Relaxed surfaces of BaPdN4H2O9 (P21/c)

Miller indices refer to the conventional cell with roughly a = 10.8 Å, b = 7.7 Å, c = 14.6 Å, beta = 129.0°. A slab's termination, or an adsorbate's site, needn't be the most stable one. Unless it was free, the lattice is the bulk crystal's, which may come from another functional.

A (21-2) slab (20 Ba, 40 H, 80 N, 180 O and 20 Pd atoms), relaxed in r2SCAN with the first 108 atoms held:
340
Lattice="11.1124 0 0 -1.6625 18.3782 0 0 0 39.8577" pbc="T T F"
O 10.508 5.106 16.508
O 2.253 9.666 16.514
H -0.026 4.329 16.572
N 2.202 15.524 16.584
O 4.1 1.004 16.658
N 3.331 1.972 16.668
H -0.048 5.848 16.77
O -0.208 17.813 16.752
O 2.287 5.462 16.855
O -0.656 11.032 16.968
N 5.784 14.192 17.011
H 6.435 1.058 17.05
O 5.087 13.167 17.074
O 5.381 15.233 17.534
N 2.523 10.243 17.571
O 2.49 11.486 17.589
O 2.742 2.288 17.707
O 3.646 6.892 17.694
O 2.235 15.974 17.743
O 8.878 2.611 17.808
N 3.056 5.808 17.76
N 8.056 12.777 17.791
O 8.371 16.297 17.844
O 7.467 11.693 17.857
O 5.731 3.352 18.017
O 8.622 7.099 17.962
N 8.59 8.342 17.98
N 5.328 4.393 18.54
O 6.026 5.418 18.477
H 4.677 17.527 18.501
O 0.656 7.553 18.583
O 8.825 13.124 18.695
O 0.208 0.772 18.799
H 0.048 12.737 18.781
N 7.781 16.613 18.883
O 7.012 17.581 18.893
N 8.91 3.061 18.967
O 8.86 8.919 19.037
O 0.604 13.48 19.043
H 0.026 14.256 18.978
O 8.64 4.254 19.139
O 4.12 18.031 19.105
Ba 1.412 18.291 19.188
Pd 3.446 4.573 19.324
Pd 2.942 9.204 19.272
O 5.815 9.284 19.317
Ba 3.313 13.648 19.258
O 0.572 4.643 19.384
N 1.059 8.406 19.376
N 4.815 9.988 19.382
O -0.362 16.076 19.498
O 4.933 11.198 19.659
N 0.09 1.453 19.837
H 4.699 18.241 19.855
N 1.572 4.949 20.021
H 6.414 6.54 20.002
O 6.179 13.582 20.199
O 0.362 8.704 20.359
O 1.09 1.759 20.474
Pd 9.329 1.829 20.534
N 6.297 14.793 20.475
O 5.297 15.497 20.541
N -1.059 16.374 20.481
Ba 7.8 11.133 20.599
Pd 8.171 15.577 20.585
O 4.135 2.148 20.719
Ba 9.7 6.489 20.67
O 6.992 6.75 20.752
O -0.604 11.301 20.815
O 2.253 15.861 20.82
N 3.865 3.341 20.891
H -0.026 10.524 20.879
O 4.1 7.199 20.965
N 3.331 8.168 20.975
O 1.454 5.63 21.059
H -0.048 12.043 21.077
O 2.287 11.657 21.162
N 7.447 2.009 21.318
O -0.656 17.227 21.274
O 6.749 0.984 21.38
H 6.435 7.254 21.357
O 7.044 3.05 21.841
N 2.523 16.438 21.878
O 2.49 17.681 21.896
O 3.897 3.791 22.05
O 2.742 8.484 22.014
O 3.646 13.087 22.001
N 9.719 0.594 22.098
O 8.878 8.806 22.115
N 3.056 12.003 22.066
O 10.033 4.114 22.151
O 7.467 17.889 22.164
O 5.731 9.547 22.324
O 8.622 13.294 22.268
N 8.59 14.537 22.287
H 6.34 5.344 22.807
N 5.328 10.588 22.847
O 6.026 11.613 22.784
O 0.656 13.748 22.89
O 10.487 0.94 23.002
H 1.71 0.554 23.088
O 0.208 6.967 23.105
N 9.444 4.43 23.189
O 8.675 5.398 23.199
O 2.267 1.296 23.349
H 1.689 2.073 23.285
N 8.91 9.257 23.274
O 8.86 15.114 23.344
O 0.224 15.91 8.028
O 0.762 10.931 8.087
N 1.451 11.328 9.003
O 2.032 12.408 9.033
N 0.818 16.372 8.966
O 1.187 17.577 8.978
O 8.367 3.823 9.117
O 7.345 8.788 9.291
O 4.26 9.695 9.4
O 2.978 7.973 9.485
H 4.295 6.143 9.609
N 3.209 9.198 9.716
O -0.897 13.423 10.049
N 7.803 4.185 10.13
O 3.978 5.362 10.086
O 6.957 5.067 10.184
O 9.77 6.766 10.254
N 7.305 9.134 10.444
O 0.678 1.178 10.493
H 0.133 1.982 10.511
H 4.746 5.081 10.605
N -0.663 14.471 10.621
Pd 1.242 15.245 10.603
O 4.145 15.286 10.623
Ba 3.347 1.119 10.713
Ba 1.403 6.159 10.741
Pd 1.694 10.192 10.66
N 3.144 15.982 10.741
O -0.279 3.775 10.784
O 7.051 10.315 10.777
O 10.038 10.706 10.819
H 0.155 0.475 10.915
O 3.304 17.182 11.095
N 9.583 7.483 11.246
O 9.536 14.992 11.317
N -0.034 10.979 11.409
O 6.309 1.116 11.493
H 4.712 13.066 11.489
O 5.35 3.014 11.578
N 6.388 2.358 11.658
N 10.105 4.043 11.762
H 9.29 16.637 11.804
Pd 8.234 3.208 11.856
Pd 7.68 7.802 11.927
O -0.551 7.875 11.901
Ba 8.138 12.376 12.013
O 8.81 17.472 12.014
O 2.373 3.43 12.139
O 5.435 13.017 12.127
Ba 6.025 17.113 12.155
O 2.456 13.26 12.325
N 1.623 14.166 12.297
O 2.412 7.995 12.409
N 2.138 9.21 12.406
O -0.108 11.69 12.442
O 10.498 4.867 12.588
O 0.578 17.654 12.566
O 5.09 6.916 12.697
N 5.784 7.939 12.699
H 9.248 17.796 12.812
H 4.991 12.81 12.967
N 2.566 4 13.22
O 2.481 5.237 13.259
O 5.382 8.945 13.308
O 0.971 14.443 13.319
O 3.655 0.663 13.384
O 7.499 5.412 13.533
N 8.07 6.512 13.47
O 2.276 9.808 13.49
O 7.346 14.829 13.481
N 1.366 17.975 13.463
O 8.647 0.893 13.603
N 8.634 2.148 13.61
O 8.474 10.099 13.559
O 4.074 15.559 13.743
O 0.664 1.346 14.246
O 4.324 17.625 14.219
N 3.641 16.583 14.27
O 8.816 6.856 14.404
H 4.656 11.035 14.374
H 0.022 6.559 14.546
O 7.055 11.372 14.543
O 9.673 12.942 14.511
N 7.834 10.408 14.565
O 4.244 11.867 14.643
N 7.297 15.254 14.644
O 8.89 2.709 14.676
H 0.068 8.074 14.718
O 0.608 7.274 14.821
Ba 1.428 12.093 14.809
O 6.977 16.445 14.815
Pd 2.952 2.984 14.947
O 5.826 3.055 14.947
N 1.066 2.195 15.046
Ba 3.366 7.421 14.957
Pd 1.753 16.744 15.024
N 4.83 3.759 15.054
O -1.124 16.885 15.06
O -0.334 9.883 15.197
O 4.951 4.959 15.368
H 4.756 12.133 15.426
N 9.553 13.635 15.539
H 6.404 0.359 15.694
N -0.114 17.142 15.71
O 6.179 7.387 15.947
O 0.368 2.492 16.027
N 6.307 8.606 16.169
O 5.309 9.32 16.207
N 10.07 10.173 16.173
O -0.563 13.963 16.171
Pd 7.675 14.014 16.225
Ba 7.807 4.948 16.267
Pd 8.185 9.377 16.272
Ba 9.681 0.32 16.393
O 6.989 0.561 16.44
O 2.494 14.34 16.401
O 5.786 5.841 23.418
Ba 3.094 6.082 23.465
O 8.619 10.44 23.457
Ba 4.968 1.454 23.59
Pd 3.437 10.766 23.633
Pd 2.927 15.404 23.586
O 0.563 10.817 23.687
N 1.042 14.607 23.685
O 5.804 15.461 23.651
N 4.806 16.174 23.689
O 1.294 3.91 23.831
O 4.934 17.394 23.911
N 0.114 7.638 24.148
H 6.371 6.043 24.164
N 1.56 11.146 24.318
H 6.356 12.647 24.432
O 7.824 1.443 24.489
O 0.334 14.897 24.661
N 7.945 2.643 24.804
N 0.596 4.207 24.812
O 1.124 7.895 24.798
Pd 9.36 8.037 24.833
O 6.949 3.347 24.911
Pd 9.823 3.418 24.911
Ba 7.747 17.359 24.9
O 4.136 8.336 25.043
Ba 9.685 12.687 25.049
O -0.608 17.506 25.037
H -0.068 16.706 25.14
O 3.884 3.693 25.182
N 3.816 9.526 25.213
O 6.869 12.913 25.214
O 1.439 11.839 25.346
O 4.058 13.408 25.315
N 3.278 14.372 25.293
H -0.022 18.221 25.311
H 6.457 13.745 25.483
O 2.296 17.925 25.454
O 0.998 5.056 25.611
O 6.788 7.155 25.638
N 7.471 8.197 25.588
O 7.039 9.222 26.114
N 4.141 4.254 26.248
O 5.275 0.99 26.324
O 4.128 5.509 26.255
O 2.638 14.681 26.298
N 9.746 6.805 26.394
O 3.767 9.951 26.377
O 8.837 14.972 26.368
N 3.042 18.268 26.388
O 9.12 5.739 26.474
O 10.141 10.338 26.539
O 5.731 15.835 26.549
O 10.294 1.165 26.598
N 10.209 2.402 26.638
H 6.121 11.97 26.891
H 1.864 6.984 27.045
N 5.328 16.841 27.159
O 6.023 17.864 27.16
O 2.277 1.535 27.269
O -0.578 7.126 27.292
O 0.108 13.09 27.416
O 8.701 16.785 27.448
O 8.656 11.52 27.532
N 8.974 15.57 27.451
N 9.489 10.614 27.561
O 10.402 2.972 27.719
Ba 5.087 7.668 27.703
O 5.678 11.763 27.73
O 2.302 7.308 27.844
Ba 2.975 12.404 27.845
Pd 3.432 16.978 27.931
Pd 4.541 3.194 28.001
O 0.551 16.905 27.957
N 2.67 2.359 28.096
H 1.823 8.143 28.054
N 6.387 4.044 28.199
O 7.425 3.389 28.28
O 6.466 5.286 28.365
H 6.4 11.714 28.369
N 0.034 13.802 28.448
O 1.576 9.788 28.54
N 1.53 17.298 28.612
O 7.809 7.598 28.763
H 1.507 5.927 28.942
O 1.074 14.074 29.039
Ba 0.26 0.243 29.116
O 1.942 2.627 29.074
Ba 9.428 5.283 29.145
N 7.968 8.798 29.116
O 4.061 14.466 29.081
O 6.968 9.494 29.235
N 0.663 10.309 29.236
Pd 9.418 14.588 29.198
H 8.029 1.321 29.252
H 1.53 4.42 29.347
Pd 9.87 9.536 29.255
O 0.984 5.224 29.364
N 3.808 15.647 29.414
O 1.343 18.014 29.604
O 5.818 1.335 29.673
N 4.972 2.217 29.727
O 8.797 1.04 29.772
O 0.897 11.358 29.809
N 7.903 15.583 30.142
H 8.48 0.259 30.249
O 8.134 16.807 30.372
O 6.852 15.086 30.458
O 3.768 15.992 30.566
O 4.408 2.579 30.741
O 9.081 12.372 30.825
O 9.926 7.203 30.879
N 10.294 8.408 30.891
N 9.661 13.452 30.854
O -0.224 8.87 31.83
O -0.762 13.849 31.771

A (10-1) slab (8 Ba, 16 H, 32 N, 72 O and 8 Pd atoms), relaxed in r2SCAN with the first 100 atoms held:
136
Lattice="7.545 0 0 0 11.1124 0 0 0 39.419" pbc="T T F"
N 3.109 2.523 12.552
N 5.26 6.297 12.764
H 0.37 0.048 12.982
O 4.186 2.253 13.091
Ba 6.895 3.313 13.11
O 4.645 5.297 13.112
O 1.755 7.467 13.145
Pd 4.554 8.171 13.121
O 7.156 0.604 13.191
O 2.078 2.49 13.247
O 0.102 8.825 13.273
O 2.805 10.456 13.498
H 6.556 0.026 13.687
N 3.958 10.053 13.662
N 0.903 8.056 13.818
O 4.764 10.751 14.299
O 0.992 5.087 14.63
N 4.675 7.781 15.111
H 2.783 4.699 15.242
N 0.186 5.784 15.266
O 6.578 5.381 15.431
O 5.85 2.235 15.682
O 3.384 4.12 15.737
O 3.874 7.012 15.656
Ba 3.123 1.412 15.819
O 0.414 2.472 15.837
Pd 0.781 7.667 15.807
O 5.527 8.371 15.783
O 0.872 10.54 15.816
H 4.143 4.677 15.946
N 1.488 9.54 16.164
N 6.881 2.202 16.377
O 2.64 9.658 16.628
O 4.905 10.904 17.545
N 0.664 7.248 17.797
N 6.057 11.022 18.009
H 3.402 4.773 18.227
O 7.131 6.978 18.336
O 2.018 1.079 18.39
Pd 6.764 1.783 18.367
O 4.161 5.329 18.436
Ba 4.422 8.038 18.355
O 6.673 10.022 18.358
O 3.671 2.437 18.518
O 1.695 7.215 18.492
O 0.967 4.069 18.743
N 7.359 3.666 18.907
H 4.762 4.751 18.932
N 2.87 1.669 19.063
O 6.553 4.363 19.544
O 2.781 9.812 19.875
N 6.642 1.394 20.356
H 0.989 9.423 20.487
N 3.587 10.509 20.511
O 4.74 10.106 20.676
O 7.443 0.625 20.901
O 5.467 6.96 20.927
O 5.79 1.983 21.028
O 0.389 8.845 20.983
Pd 2.991 1.279 21.052
O 2.9 4.153 21.061
Ba 0.65 6.137 21.064
O 3.359 7.197 21.083
H 7.175 9.402 21.192
N 2.285 3.153 21.409
N 4.436 6.927 21.622
O 1.133 3.271 21.873
O 6.412 4.517 22.791
N 3.109 0.86 23.042
N 5.26 4.635 23.255
H 0.37 9.498 23.473
O 4.186 0.59 23.582
Ba 6.895 1.65 23.6
O 4.645 3.635 23.603
O 1.755 5.804 23.636
Pd 4.554 6.508 23.612
O 2.078 0.828 23.737
O 7.156 10.054 23.682
O 0.102 7.162 23.763
O 2.805 8.794 23.988
N 3.958 8.391 24.153
H 6.556 9.476 24.177
N 0.903 6.394 24.308
O 4.764 9.088 24.789
O 0.992 3.424 25.12
N 4.675 6.119 25.601
H 2.783 3.036 25.732
N 0.186 4.122 25.757
O 6.578 3.719 25.921
O 3.874 5.35 26.146
O 5.85 0.572 26.172
O 3.384 2.458 26.228
O 0.414 0.81 26.328
Pd 0.781 6.004 26.297
O 5.527 6.708 26.274
O 0.872 8.878 26.307
Ba 3.123 10.862 26.309
H 4.143 3.015 26.437
N 1.488 7.878 26.655
N 6.881 0.54 26.867
O 4.24 4.474 8.13
N 4.624 4.42 9.278
O 5.627 5.001 9.704
O 4.541 0.781 9.97
H 1.19 11.031 10.086
O 2.516 5.989 10.341
O 0.404 10.525 10.316
H 7.232 0.067 10.389
N 4.962 1.837 10.405
O 5.321 8.495 10.393
O 6.173 1.965 10.697
Pd 3.637 3.389 10.709
Ba 0.448 7.795 10.687
O 3.219 8.807 10.664
N 2.255 4.876 10.819
N 4.327 8.55 11.129
O 1.129 4.696 11.313
O 6.438 6.168 12.352
O 2.665 8.007 27.067
O 4.901 9.478 28.106
N 0.555 5.625 28.29
N 6.027 9.299 28.6
O 2.4 1.097 28.722
Ba 4.22 6.38 28.732
Pd 7.409 10.786 28.71
O 6.992 5.368 28.755
N 1.189 1.225 29.014
H 3.459 2.995 29.03
O 1.549 5.68 29.026
O 4.176 3.65 29.103
O 6.288 8.185 29.078
H 4.963 3.144 29.333
O 0.769 2.282 29.449
O 1.854 9.174 29.715
N 0.852 9.755 30.141
O 0.467 9.701 31.288
